Relaxed point defects in Ga8As7P (F-43m)

Each is one defect in a periodic cell, named by the atoms that it adds and removes. Nearby atoms may have rearranged, and its site needn't be the most stable one. Unless it was free, the lattice is the bulk crystal's, which may come from another functional.

One P vacancy (As28Ga32P3, charge +1), loosely relaxed in r2SCAN:
63
Lattice="0 11.2783 0 -11.2783 0 0 0 0 11.2783" pbc="T T T"
As -11.268 0.001 -0.001
P -5.605 0.003 0
As -8.428 2.818 0.031
As -2.815 2.834 0.001
P -0.028 5.636 0.008
Ga -9.897 7.045 1.341
Ga -7.029 9.933 1.346
Ga -9.861 1.412 1.412
Ga -4.236 1.446 1.43
Ga -6.995 4.227 1.426
Ga -1.398 4.252 1.409
Ga -4.194 7.044 1.397
Ga -1.406 9.881 1.399
As -8.431 0.027 2.82
As -2.809 0.017 2.817
As -11.272 2.821 2.82
As -8.48 5.61 2.797
As -2.819 5.659 2.843
As -11.244 8.486 2.793
As -5.595 8.51 2.768
As -5.573 2.964 2.947
Ga -7.236 7.28 3.998
Ga -6.994 1.441 4.208
Ga -1.392 1.408 4.249
Ga -9.904 4.25 4.248
Ga -1.39 7.095 4.183
Ga -9.897 9.939 4.234
Ga -4.195 9.881 4.235
Ga -4.26 4.56 4.535
As -5.628 0.002 5.625
As -8.509 2.769 5.613
As -0.036 5.64 5.639
As -2.819 8.436 5.62
P -0.028 11.272 5.644
As -2.81 2.86 5.655
As -8.48 8.482 5.668
Ga -4.259 6.747 6.721
Ga -9.914 1.322 7.047
Ga -4.205 1.406 7.014
Ga -9.904 7.031 7.029
Ga -1.398 9.87 7.027
Ga -1.373 4.182 7.097
Ga -6.995 9.851 7.051
Ga -7.354 3.916 7.362
As -5.572 8.333 8.316
As -2.815 0 8.445
As -2.81 5.624 8.419
As -11.247 2.784 8.495
As -5.598 2.774 8.505
As -8.509 5.664 8.51
As -11.271 8.459 8.457
As -8.428 11.248 8.46
Ga -6.994 7.07 9.837
Ga -4.235 9.851 9.835
Ga -7.027 1.345 9.934
Ga -1.416 1.399 9.88
Ga -4.204 4.265 9.872
Ga -1.391 7.031 9.87
Ga -9.861 9.867 9.867
Ga -9.915 4.232 9.957
As -5.628 5.654 11.276
As -8.43 8.458 11.252
As -2.808 8.462 11.262

As in place of one P atom (As57Ga64P7), relaxed in r2SCAN:
128
Lattice="-11.2783 0 11.2783 0 11.2783 11.2783 -11.2783 11.2783 0" pbc="T T T"
As 0 -0.001 0.001
As -2.821 2.82 0.001
As -5.639 5.638 0.005
As -8.458 8.457 0.001
As -2.821 0 2.822
As -5.639 2.818 2.819
As -0.001 2.82 2.821
As -8.46 5.64 2.819
As -2.819 5.639 2.819
As -11.278 8.457 2.821
As -5.64 8.459 2.819
As -8.458 11.277 2.82
Ga -4.255 4.255 4.256
Ga -7.023 7.023 4.256
Ga -9.895 9.895 4.255
Ga -12.661 12.66 4.256
As -5.639 0.003 5.639
As -8.459 2.818 5.641
As -2.819 2.818 5.639
As -11.274 5.639 5.639
P -5.639 5.639 5.639
As -0.005 5.639 5.64
As -14.087 8.469 5.642
As -8.46 8.459 5.639
As -2.819 8.459 5.64
P -11.278 11.278 5.638
As -5.639 11.273 5.64
As -8.468 14.087 5.638
Ga -7.023 4.256 7.023
Ga -4.255 7.023 7.023
Ga -12.656 9.9 7.022
Ga -9.899 12.657 7.02
Ga -9.868 7.053 7.053
Ga -7.053 9.867 7.054
Ga -15.504 12.688 7.053
Ga -12.689 15.503 7.054
As -8.457 0 8.458
As -11.277 2.82 8.458
As -5.641 2.818 8.46
As -14.089 5.638 8.468
As -8.46 5.638 8.459
As -2.819 5.64 8.46
As -16.916 8.468 8.469
As -11.284 8.46 8.462
As -5.638 8.459 8.46
As -0.001 8.457 8.458
As -14.096 11.273 8.461
As -8.461 11.283 8.461
As -2.82 11.277 8.459
As -11.273 14.095 8.46
As -5.638 14.087 8.469
As -8.47 16.918 8.47
Ga -9.895 4.255 9.896
Ga -12.657 7.018 9.9
Ga -7.053 7.053 9.868
Ga -15.537 9.899 9.9
Ga -9.867 9.866 9.867
Ga -4.255 9.895 9.896
Ga -18.301 12.661 9.896
Ga -12.69 12.69 9.867
Ga -7.019 12.657 9.9
Ga -15.504 15.503 9.868
Ga -9.899 15.535 9.9
Ga -12.661 18.301 9.896
As -8.457 2.82 11.278
P -11.278 5.637 11.279
As -5.639 5.639 11.274
As -14.096 8.46 11.273
As -8.461 8.459 11.284
As -2.821 8.457 11.278
P -16.919 11.278 11.279
As -11.279 11.277 11.279
P -5.638 11.278 11.278
As -14.097 14.094 11.284
As -8.46 14.095 11.274
P -11.278 16.918 11.278
Ga -12.662 4.255 12.662
Ga -9.899 7.018 12.658
Ga -15.504 7.053 12.689
Ga -18.301 9.895 12.661
Ga -12.691 9.866 12.691
Ga -7.021 9.9 12.657
Ga -21.145 12.69 12.69
Ga -15.538 12.657 12.658
Ga -9.867 12.69 12.691
Ga -4.256 12.66 12.661
Ga -18.326 15.508 12.689
Ga -12.656 15.535 12.656
Ga -7.053 15.503 12.69
Ga -15.508 18.326 12.689
Ga -9.896 18.301 12.661
Ga -12.691 21.144 12.691
As -8.468 5.639 14.089
As -11.273 8.46 14.096
As -5.641 8.469 14.088
As -14.096 11.284 14.096
As -8.461 11.273 14.097
As -16.918 14.087 14.089
As -11.284 14.095 14.097
As -14.086 16.916 14.087
Ga -12.688 7.053 15.504
Ga -15.503 9.868 15.504
Ga -9.9 9.899 15.537
Ga -18.327 12.686 15.509
Ga -12.657 12.656 15.539
Ga -7.053 12.688 15.505
Ga -21.147 15.508 15.508
Ga -15.497 15.498 15.498
Ga -9.868 15.503 15.504
Ga -18.336 18.336 15.499
Ga -12.688 18.327 15.509
Ga -15.508 21.145 15.509
As -8.468 8.468 16.917
P -11.278 11.277 16.92
As -14.088 14.087 16.918
As -16.919 16.913 16.919
Ga -12.662 9.895 18.302
Ga -15.508 12.687 18.327
Ga -9.895 12.661 18.302
Ga -18.338 15.496 18.339
Ga -12.688 15.508 18.327
Ga -21.147 18.327 18.327
Ga -15.498 18.336 18.337
Ga -18.326 21.146 18.327
Ga -12.69 12.69 21.146
Ga -15.508 15.508 21.148
Ga -18.326 18.327 21.147
Ga -21.145 21.145 21.145

As in place of one Ga atom (As29Ga31P4), relaxed in r2SCAN:
64
Lattice="0 11.2783 0 -11.2783 0 0 0 0 11.2783" pbc="T T T"
P -5.655 0.021 0.018
As -2.826 2.787 0.032
P -11.256 5.622 0.018
As -8.49 8.45 0.031
As -2.812 8.465 0.004
As -0.006 11.272 0.021
Ga -9.865 1.413 1.414
Ga -4.279 1.351 1.415
Ga -7.043 4.234 1.392
Ga -1.373 4.233 1.38
Ga -9.926 6.998 1.415
Ga -4.226 7.052 1.402
Ga -7.045 9.905 1.379
Ga -1.415 9.862 1.436
As -5.655 2.8 2.799
As -0.013 2.794 2.834
As -8.478 5.622 2.798
As -2.823 5.619 2.797
As -5.658 8.456 2.796
As -8.484 11.265 2.834
As -0.037 8.437 2.859
As -2.84 11.241 2.859
Ga -7.067 1.411 4.222
Ga -9.867 4.211 4.222
Ga -4.261 4.218 4.195
Ga -7.062 7.02 4.192
Ga -1.404 1.364 4.272
Ga -1.445 6.994 4.257
Ga -4.283 9.833 4.257
Ga -9.916 9.874 4.271
P -5.726 5.556 5.449
As -5.651 0.017 5.647
As -8.495 2.782 5.645
As -2.823 2.834 5.64
As -11.26 5.627 5.647
As -8.445 8.457 5.639
As -2.874 8.404 5.7
P -0.033 11.246 5.652
Ga -9.926 1.35 7.047
Ga -7.036 4.242 6.973
Ga -4.226 1.424 7.051
Ga -1.362 4.195 7.052
As -4.364 6.912 7.125
Ga -9.854 7.052 7.051
Ga -7.082 9.915 7.052
Ga -1.405 9.873 7.071
As -5.627 2.851 8.446
As -8.429 5.649 8.446
As -8.467 0.019 8.48
As -2.821 0.018 8.473
As -11.258 2.809 8.479
As -2.652 5.594 8.543
As -11.26 8.456 8.473
As -5.683 8.622 8.541
Ga -7.007 1.409 9.885
Ga -1.402 1.414 9.884
Ga -4.189 4.224 9.877
Ga -9.87 4.269 9.886
Ga -7.053 7.085 9.877
Ga -9.863 9.875 9.884
Ga -4.241 9.957 9.95
Ga -1.32 7.037 9.951
As -8.455 2.821 11.273
As -5.628 5.648 11.258

As in place of one Ga atom (As57Ga63P8, charge +2), relaxed in r2SCAN:
128
Lattice="-11.2783 0 11.2783 0 11.2783 11.2783 -11.2783 11.2783 0" pbc="T T T"
As -5.642 5.635 0.025
As -11.277 11.274 0.003
As -5.636 2.824 2.821
As -8.457 5.644 2.823
As -2.818 5.633 2.824
As -11.285 8.462 2.827
As -5.646 8.458 2.823
As -14.091 11.269 2.83
As -8.462 11.275 2.818
As -11.279 14.091 2.821
Ga -4.259 4.258 4.26
Ga -7.02 7.019 4.261
Ga -9.89 9.891 4.259
Ga -12.664 12.667 4.263
As -5.648 0.029 5.633
As -8.458 2.823 5.643
As -2.819 2.822 5.635
As -11.257 5.634 5.639
P -5.64 5.637 5.64
As -0.006 5.634 5.636
As -14.086 8.48 5.606
As -8.458 8.458 5.635
As -2.823 8.455 5.641
P -11.289 11.267 5.637
As -5.644 11.271 5.636
Ga -7.02 4.258 7.02
Ga -4.258 7.02 7.022
Ga -15.508 12.711 7.049
Ga -9.897 12.66 7.033
Ga -9.846 7.049 7.051
Ga -12.638 9.92 7.084
Ga -7.049 9.86 7.052
Ga -12.696 15.508 7.053
As -11.278 2.819 8.47
As -5.644 2.822 8.46
As -14.078 5.6 8.485
As -8.456 5.634 8.46
As -2.822 5.64 8.457
As -11.258 8.457 8.462
As -5.638 8.456 8.456
As -0.007 8.458 8.46
As -19.727 11.269 8.467
As -14.098 11.302 8.461
As -8.456 11.276 8.454
As -2.819 11.271 8.461
As -11.28 14.101 8.454
As -5.645 14.071 8.458
As -8.485 16.911 8.458
Ga -9.885 4.257 9.894
Ga -12.635 7.077 9.925
Ga -7.048 7.052 9.862
Ga -15.475 9.917 9.918
Ga -9.857 9.88 9.878
Ga -4.259 9.888 9.89
Ga -7.038 12.647 9.907
Ga -18.294 12.666 9.893
Ga -12.677 12.703 9.879
Ga -15.505 15.508 9.862
Ga -9.91 15.52 9.907
Ga -12.667 18.296 9.891
As -14.086 2.817 11.282
P -11.281 5.63 11.277
As -5.643 5.635 11.272
As -19.733 8.464 11.275
As -14.098 8.456 11.301
As -8.457 8.455 11.274
As -2.819 8.459 11.273
P -16.92 11.268 11.27
As -11.28 11.277 11.28
P -5.638 11.273 11.273
As -19.736 14.093 11.277
As -14.103 14.1 11.277
As -8.463 14.094 11.277
P -11.282 16.919 11.275
Ga -7.04 9.909 12.646
Ga -12.651 15.521 12.648
Ga -12.663 4.257 12.673
Ga -15.508 7.048 12.715
Ga -9.893 7.038 12.663
Ga -18.298 9.891 12.667
Ga -12.681 9.878 12.703
Ga -21.145 12.688 12.689
Ga -15.524 12.661 12.661
Ga -9.871 12.689 12.69
Ga -4.272 12.657 12.664
Ga -18.325 15.508 12.681
Ga -7.068 15.492 12.702
Ga -15.509 18.328 12.666
Ga -9.897 18.29 12.662
Ga -12.693 21.138 12.684
As -11.283 8.453 14.101
As -5.65 8.459 14.068
As -14.105 11.275 14.102
As -8.465 11.276 14.095
As -16.925 14.102 14.102
As -11.284 14.094 14.098
As -19.731 16.908 14.105
As -14.1 16.911 14.071
Ga -12.696 7.05 15.511
Ga -15.507 9.86 15.51
Ga -9.912 9.907 15.522
Ga -12.653 12.647 15.524
Ga -18.327 12.681 15.507
Ga -7.069 12.705 15.488
Ga -21.154 15.507 15.509
Ga -15.481 15.511 15.512
Ga -9.858 15.493 15.491
Ga -12.665 18.267 15.476
Ga -18.325 18.358 15.511
Ga -15.577 21.174 15.475
As -8.488 8.458 16.91
P -11.285 11.273 16.923
As -19.736 14.099 16.909
As -14.101 14.072 16.915
P -16.919 16.92 16.919
Ga -12.668 9.888 18.299
Ga -15.509 12.663 18.329
Ga -9.894 12.658 18.288
Ga -12.662 15.472 18.27
Ga -21.17 18.327 18.328
As -15.524 18.299 18.309
Ga -18.359 21.171 18.262
Ga -18.327 15.508 18.354
As -16.948 19.753 19.749
Ga -12.692 12.677 21.143
Ga -21.152 21.139 21.142
Ga -15.569 15.467 21.18
Ga -18.361 18.267 21.174

As in place of one Ga atom (As57Ga63P8, charge +1, atomic moments summing to 0.6 μB), loosely relaxed in r2SCAN:
128
Lattice="-11.2783 0 11.2783 0 11.2783 11.2783 -11.2783 11.2783 0" pbc="T T T"
As -5.639 5.642 0.016
As -8.461 8.464 0.003
As -2.816 0.001 2.819
As -5.634 2.823 2.822
As -0.004 2.815 2.82
As -8.456 5.648 2.82
As -2.817 5.637 2.822
As -11.274 8.463 2.817
As -5.642 8.461 2.822
As -8.462 11.273 2.82
Ga -4.255 4.26 4.26
Ga -7.018 7.023 4.259
Ga -9.894 9.893 4.26
Ga -12.663 12.662 4.262
As -5.637 0.009 5.639
As -8.455 2.822 5.643
As -2.817 2.821 5.636
As -11.261 5.64 5.635
P -5.637 5.64 5.639
As -0.001 5.638 5.638
As -14.023 8.507 5.591
As -8.456 8.461 5.636
As -2.819 8.459 5.639
P -11.272 11.283 5.638
As -5.639 11.276 5.637
As -8.466 14.089 5.632
Ga -7.018 4.259 7.021
Ga -4.255 7.024 7.02
Ga -9.897 12.664 7.027
Ga -9.851 7.053 7.05
Ga -12.629 9.928 7.058
Ga -7.047 9.865 7.05
Ga -15.504 12.704 7.05
Ga -12.692 15.51 7.051
As -8.462 0.004 8.465
As -11.28 2.819 8.463
As -5.642 2.82 8.46
As -14.056 5.603 8.491
As -8.457 5.636 8.46
As -2.82 5.642 8.455
As -16.973 8.524 8.54
As -11.262 8.465 8.46
As -5.636 8.458 8.456
As -0.003 8.459 8.458
As -14.095 11.292 8.461
As -8.456 11.28 8.453
As -2.818 11.275 8.457
As -11.277 14.103 8.455
As -5.644 14.082 8.456
As -8.467 16.916 8.455
Ga -9.891 4.256 9.894
Ga -12.636 7.065 9.919
Ga -7.046 7.052 9.863
Ga -15.5 9.934 9.932
Ga -9.854 9.879 9.875
Ga -4.256 9.892 9.89
Ga -18.297 12.665 9.896
Ga -12.681 12.705 9.872
Ga -7.027 12.653 9.901
Ga -15.503 15.509 9.862
Ga -9.901 15.535 9.898
Ga -12.663 18.299 9.89
As -14.095 2.824 11.274
As -8.462 2.816 11.278
P -11.279 5.637 11.279
As -5.64 5.637 11.275
As -14.094 8.467 11.295
As -8.454 8.457 11.277
As -2.818 8.459 11.271
P -16.92 11.285 11.288
As -11.274 11.286 11.276
P -5.635 11.274 11.276
As -14.1 14.102 11.277
As -8.455 14.104 11.271
P -11.279 16.923 11.275
As -11.28 22.553 11.279
Ga -12.663 4.256 12.668
Ga -9.896 7.035 12.661
Ga -15.503 7.055 12.704
Ga -18.3 9.894 12.667
Ga -12.676 9.882 12.698
Ga -7.026 9.902 12.656
Ga -21.147 12.685 12.692
Ga -15.528 12.663 12.661
Ga -9.862 12.698 12.685
Ga -4.262 12.663 12.661
Ga -18.328 15.506 12.682
Ga -12.655 15.532 12.65
Ga -7.056 15.503 12.698
Ga -15.505 18.33 12.675
Ga -9.897 18.301 12.66
Ga -12.693 21.14 12.687
As -8.467 5.633 14.09
As -11.278 8.46 14.102
As -5.64 8.456 14.089
As -14.098 11.28 14.099
As -8.457 11.282 14.093
As -16.925 14.087 14.088
As -11.277 14.102 14.093
As -14.099 16.914 14.085
Ga -12.69 7.052 15.509
Ga -15.504 9.866 15.507
Ga -9.895 9.905 15.527
Ga -18.33 12.682 15.506
Ga -12.648 12.654 15.524
Ga -7.055 12.698 15.499
Ga -21.152 15.505 15.507
Ga -15.51 15.497 15.498
Ga -9.854 15.5 15.496
Ga -18.321 18.317 15.511
Ga -12.661 18.296 15.477
Ga -15.532 21.161 15.489
As -8.465 8.459 16.913
P -11.278 11.274 16.918
As -14.095 14.081 16.907
P -16.973 16.831 16.854
Ga -12.663 9.892 18.299
Ga -15.504 12.679 18.326
Ga -9.895 12.662 18.293
Ga -18.331 15.5 18.323
Ga -12.667 15.484 18.287
Ga -21.154 18.331 18.327
As -15.546 18.313 18.286
Ga -18.35 21.169 18.303
Ga -12.692 12.682 21.145
Ga -21.151 21.142 21.144
Ga -15.545 15.49 21.16
Ga -18.356 18.299 21.174

P in place of one As atom (As27Ga32P5, charge +2), relaxed in r2SCAN:
64
Lattice="0 11.2783 0 -11.2783 0 0 0 0 11.2783" pbc="T T T"
As 0 0.003 0.045
As -5.653 5.623 0.015
As -2.844 8.463 -0.001
As -8.533 2.816 0.054
Ga -1.617 4.512 1.127
Ga -6.931 9.828 1.325
Ga -4.321 1.384 1.352
Ga -7.082 4.226 1.413
Ga -9.891 7.046 1.395
Ga -4.233 7.032 1.403
Ga -1.428 9.861 1.405
Ga -9.832 1.327 1.507
As -5.64 2.838 2.802
As -8.534 5.584 2.823
As -5.657 8.386 2.831
As -11.268 8.494 2.812
As -8.277 11.23 2.751
As -2.946 11.217 2.762
As -2.806 5.647 2.868
P -10.986 2.192 3.445
Ga -9.797 9.953 4.126
Ga -6.994 1.409 4.23
Ga -1.769 1.415 4.223
Ga -1.334 7.055 4.227
Ga -4.298 9.833 4.235
Ga -9.832 4.13 4.312
Ga -4.319 4.287 4.256
Ga -7.108 7.003 4.256
P -10.934 0.574 5.064
As -0.001 5.593 5.635
P -5.659 5.691 5.637
As -2.84 8.421 5.594
As -8.513 8.489 5.626
As -8.277 2.888 5.688
As -2.945 2.876 5.7
As -5.651 11.254 5.662
Ga -9.797 1.513 6.965
Ga -9.866 7.022 7.021
Ga -4.286 7.031 7.032
Ga -7.092 9.867 7.05
Ga -4.298 1.404 7.083
Ga -1.428 4.234 7.058
Ga -6.93 4.315 7.089
Ga -1.675 9.633 7.285
As -8.513 0.013 8.427
As -11.268 2.827 8.424
As -5.664 8.47 8.447
As -2.841 0.045 8.498
As -5.657 2.808 8.531
As -8.45 5.649 8.465
As -2.844 5.641 8.455
As -11.247 8.441 8.474
Ga -7.108 1.383 9.913
Ga -1.334 1.412 9.863
Ga -9.891 4.244 9.871
Ga -4.233 4.235 9.884
Ga -7.044 7.049 9.868
Ga -1.427 7.035 9.882
Ga -9.866 9.894 9.894
Ga -4.287 9.885 9.888
P -5.66 0.002 11.227
P -11.251 5.68 11.238
As -2.806 2.772 11.27
As -8.45 8.452 11.269

P in place of one As atom (As55Ga64P9), relaxed in r2SCAN:
128
Lattice="-11.2783 0 11.2783 0 11.2783 11.2783 -11.2783 11.2783 0" pbc="T T T"
As -2.81 2.809 0.001
As -5.639 5.639 0
As -8.469 8.468 -0.001
As -2.809 0 2.81
As -5.639 2.82 2.821
As 0 2.809 2.812
As -8.458 5.64 2.821
As -2.821 5.639 2.821
As -11.28 8.469 2.81
As -5.641 8.458 2.821
As -8.469 11.279 2.812
Ga -4.256 4.256 4.256
Ga -7.022 7.022 4.257
Ga -9.893 9.892 4.255
Ga -12.664 12.663 4.256
As -8.458 2.82 5.641
As -2.821 2.82 5.639
As -11.28 5.639 5.64
P -5.638 5.639 5.639
As 0.001 5.639 5.64
As -14.097 8.46 5.645
As -8.458 8.457 5.639
As -2.82 8.458 5.641
As -16.918 11.276 5.64
P -11.278 11.278 5.634
As -5.639 11.278 5.64
As -8.461 14.096 5.646
Ga -7.022 4.257 7.023
Ga -4.256 7.022 7.023
Ga -12.659 9.898 7.023
Ga -9.898 12.659 7.024
Ga -9.868 7.051 7.052
Ga -7.051 9.867 7.052
Ga -15.506 12.689 7.052
Ga -12.69 15.506 7.052
As -8.47 0.002 8.471
As -11.276 2.808 8.471
As -5.641 2.821 8.458
As -14.095 5.644 8.461
As -8.457 5.638 8.458
As -2.821 5.64 8.459
As -16.913 8.461 8.461
As -11.279 8.46 8.46
As -5.638 8.457 8.458
As -14.097 11.278 8.459
As -8.46 11.279 8.46
As -2.811 11.279 8.469
As -11.278 14.097 8.46
As -5.645 14.096 8.462
As -8.461 16.912 8.461
As -11.278 19.745 8.469
Ga -9.893 4.256 9.894
Ga -12.659 7.024 9.898
Ga -7.051 7.051 9.868
Ga -15.533 9.897 9.897
Ga -9.867 9.867 9.868
Ga -4.253 9.892 9.894
Ga -18.301 12.663 9.895
Ga -12.689 12.689 9.868
Ga -7.023 12.659 9.898
Ga -15.506 15.506 9.868
Ga -9.897 15.533 9.898
Ga -12.664 18.303 9.895
P -11.277 0.001 11.278
As -8.47 2.808 11.277
P -11.281 5.634 11.28
As -14.097 8.459 11.278
As -8.459 8.459 11.28
P -16.922 11.275 11.279
As -11.278 11.278 11.279
P -5.634 11.278 11.278
As -14.097 14.097 11.28
As -8.459 14.097 11.278
As -16.918 16.917 11.281
P -11.277 16.922 11.278
As -14.088 19.747 11.281
Ga -12.665 4.253 12.665
Ga -9.898 7.023 12.659
Ga -15.506 7.051 12.69
Ga -18.305 9.892 12.665
Ga -12.689 9.867 12.69
Ga -7.023 9.898 12.659
Ga -21.181 12.654 12.655
Ga -15.534 12.658 12.659
Ga -9.867 12.689 12.69
Ga -4.254 12.663 12.665
Ga -18.335 15.5 12.692
Ga -12.659 15.534 12.659
Ga -7.051 15.506 12.691
Ga -15.501 18.334 12.694
Ga -9.894 18.303 12.665
Ga -12.652 21.183 12.653
As -8.461 5.644 14.096
As -11.277 8.459 14.098
As -5.645 8.46 14.097
As -14.097 11.279 14.098
As -8.459 11.277 14.098
As -16.912 14.096 14.095
As -11.28 14.097 14.097
As -14.096 16.912 14.097
Ga -12.689 7.051 15.507
Ga -15.505 9.867 15.506
Ga -9.897 9.898 15.534
Ga -18.333 12.693 15.503
Ga -12.659 12.659 15.534
Ga -7.051 12.689 15.507
Ga -21.142 15.501 15.502
Ga -15.534 15.534 15.535
Ga -9.867 15.505 15.507
Ga -18.301 18.3 15.535
Ga -12.693 18.334 15.502
Ga -15.501 21.143 15.501
As -8.46 8.461 16.913
P -11.28 11.276 16.922
As -14.095 14.096 16.913
P -16.917 16.917 16.917
Ga -12.664 9.892 18.305
Ga -15.502 12.693 18.334
Ga -9.894 12.663 18.302
Ga -18.3 15.535 18.301
Ga -12.691 15.5 18.336
Ga -21.142 18.334 18.334
Ga -15.535 18.3 18.301
Ga -18.335 21.144 18.336
Ga -15.501 15.501 21.143
Ga -18.333 18.334 21.143
Ga -12.654 12.653 21.182
Ga -21.182 21.181 21.182

One interstitial Ga atom (As28Ga33P4, charge +3), relaxed in r2SCAN:
65
Lattice="0 11.2783 0 -11.2783 0 0 0 0 11.2783" pbc="T T T"
As -5.644 5.642 0.009
As -8.448 8.448 0.008
Ga -9.732 1.413 1.407
Ga -4.385 1.377 1.383
Ga -1.409 1.393 1.419
Ga -7.043 4.221 1.401
Ga -1.378 4.384 1.375
Ga -9.899 7.036 1.376
Ga -4.228 7.041 1.412
Ga -1.415 9.729 1.408
Ga -7.032 9.889 1.387
As -11.256 2.836 2.838
As -5.661 2.831 2.841
As -2.843 5.644 2.841
As -8.445 5.654 2.781
As -11.26 8.436 2.847
As -5.661 8.434 2.805
As -8.448 11.246 2.846
As -2.854 11.236 2.852
Ga -7.057 1.404 4.226
Ga -1.414 7.04 4.227
Ga -9.756 4.336 4.311
Ga -4.27 4.257 4.262
Ga -7.035 7.012 4.273
Ga -4.345 9.745 4.346
Ga -9.887 9.876 4.272
Ga -1.385 1.381 4.385
As -8.449 2.807 5.646
P -5.645 5.633 5.639
As -0.01 5.643 5.644
As -8.458 8.451 5.645
As -5.655 0.014 5.655
As -2.847 2.834 5.657
As -2.806 8.432 5.661
P -11.264 11.25 5.661
Ga -9.9 1.39 7.012
Ga -1.405 4.221 7.041
Ga -7.021 4.259 7.022
Ga -9.86 7.047 7.047
Ga -4.279 7.009 7.031
Ga -1.388 9.889 7.029
Ga -4.227 1.405 7.055
Ga -7.054 9.85 7.053
As -8.442 0.036 8.439
As -11.247 2.848 8.44
As -5.643 2.809 8.449
As -8.449 5.644 8.447
As -2.787 5.652 8.443
As -0.007 8.451 8.448
As -2.847 11.245 8.445
As -5.647 8.45 8.457
Ga -1.408 1.41 9.732
Ga -9.746 9.776 9.748
Ga -4.306 4.33 9.764
Ga -7.014 1.391 9.893
Ga -9.879 4.28 9.877
Ga -7.048 7.044 9.86
Ga -1.379 7.036 9.892
Ga -4.278 9.88 9.884
As -8.441 2.847 11.242
As -2.837 2.829 11.259
P -11.254 5.665 11.25
As -2.853 8.434 11.252
As -11.26 11.252 11.257
P -5.667 11.25 11.262

One interstitial Ga atom (As28Ga33P4, charge +1), relaxed in r2SCAN:
65
Lattice="0 11.2783 0 -11.2783 0 0 0 0 11.2783" pbc="T T T"
Ga -4.358 1.283 1.275
Ga -1.286 4.356 1.282
Ga -9.852 1.392 1.394
Ga -7.066 4.241 1.393
Ga -9.874 7.042 1.386
Ga -4.244 7.063 1.394
Ga -1.395 9.849 1.392
Ga -7.041 9.875 1.383
As -11.243 2.814 2.82
As -5.673 2.816 2.818
Ga -2.823 2.8 2.827
As -8.46 5.644 2.816
As -2.822 5.674 2.822
As -11.271 8.456 2.817
As -5.647 8.46 2.813
As -2.82 11.243 2.817
As -8.456 11.269 2.815
Ga -7.062 1.393 4.241
Ga -9.851 4.241 4.242
Ga -1.396 7.066 4.243
Ga -4.244 9.854 4.24
Ga -7.043 7.044 4.251
Ga -9.868 9.87 4.252
Ga -1.276 1.28 4.357
Ga -4.355 4.358 4.35
As -8.456 2.82 5.644
As -11.275 5.64 5.642
As -8.459 8.453 5.642
As -2.818 8.461 5.645
As -5.647 11.267 5.644
As -2.821 2.817 5.67
P -5.701 5.709 5.699
P -11.203 11.212 5.7
Ga -9.869 1.383 7.042
Ga -7.04 4.251 7.037
Ga -9.867 7.049 7.049
Ga -4.254 7.044 7.041
Ga -1.385 9.874 7.038
Ga -4.244 1.393 7.058
Ga -1.395 4.241 7.064
Ga -7.054 9.861 7.052
As -11.271 2.818 8.457
As -5.647 2.82 8.453
As -8.459 5.639 8.454
As -2.818 5.643 8.458
As -11.277 8.456 8.457
As -5.644 8.454 8.457
As -8.461 11.271 8.459
As -2.816 11.268 8.451
Ga -1.398 1.393 9.848
Ga -4.245 4.241 9.849
Ga -7.044 1.383 9.868
Ga -9.873 4.248 9.87
Ga -7.053 7.049 9.863
Ga -1.389 7.042 9.872
Ga -9.866 9.862 9.865
Ga -4.253 9.872 9.866
As -2.823 2.814 11.241
P -11.215 5.699 11.213
P -5.702 11.213 11.202
As -8.46 2.818 11.269
As -5.645 5.641 11.272
As -8.458 8.456 11.274
As -2.82 8.456 11.269
As -11.276 11.271 11.272

One interstitial Ga atom (As28Ga33P4, charge +2, atomic moments summing to 0.7 μB), relaxed in r2SCAN:
65
Lattice="0 11.2783 0 -11.2783 0 0 0 0 11.2783" pbc="T T T"
Ga -4.346 1.296 1.283
Ga -1.281 4.361 1.266
Ga -9.859 1.387 1.381
Ga -7.058 4.248 1.383
Ga -9.868 7.048 1.392
Ga -4.25 7.057 1.382
Ga -7.042 9.874 1.39
Ga -1.389 9.859 1.383
As -11.263 2.814 2.817
As -5.667 2.817 2.829
Ga -2.814 2.811 2.833
As -8.457 5.636 2.815
As -2.822 5.655 2.817
As -5.64 8.454 2.814
As -0.002 8.458 2.816
As -8.462 11.275 2.814
As -2.818 11.252 2.831
Ga -9.859 4.253 4.248
Ga -7.043 7.042 4.249
Ga -1.385 7.058 4.249
Ga -9.871 9.87 4.249
Ga -7.065 1.379 4.253
Ga -4.365 4.364 4.348
Ga -4.259 9.852 4.252
Ga -1.267 1.268 4.356
As -8.463 2.819 5.635
As -2.825 2.808 5.645
As -11.267 5.648 5.647
As -8.458 8.454 5.639
As -2.819 8.454 5.636
P -5.703 5.697 5.702
P -11.213 11.208 5.705
As -5.657 11.259 5.651
Ga -9.871 1.385 7.045
Ga -7.045 4.243 7.041
Ga -1.388 4.249 7.049
Ga -4.251 7.043 7.044
Ga -1.393 9.869 7.042
Ga -4.257 1.38 7.055
Ga -9.859 7.057 7.054
Ga -7.061 9.854 7.059
As -5.639 2.818 8.456
As -0.003 2.82 8.452
As -8.457 5.641 8.454
As -2.816 5.635 8.453
As -11.274 8.457 8.455
As -5.643 8.457 8.459
As -8.458 11.273 8.46
As -2.82 11.275 8.455
Ga -7.041 1.385 9.873
Ga -1.386 1.385 9.851
Ga -9.869 4.244 9.866
Ga -4.252 4.251 9.851
Ga -1.392 7.045 9.868
Ga -7.055 7.054 9.859
Ga -9.86 9.86 9.859
Ga -4.252 9.873 9.872
As -2.816 2.821 11.246
P -11.208 5.705 11.207
P -5.694 11.22 11.225
As -8.458 2.818 11.275
As -5.65 5.647 11.264
As -8.456 8.458 11.271
As -2.819 8.459 11.275
As -11.269 11.265 11.263
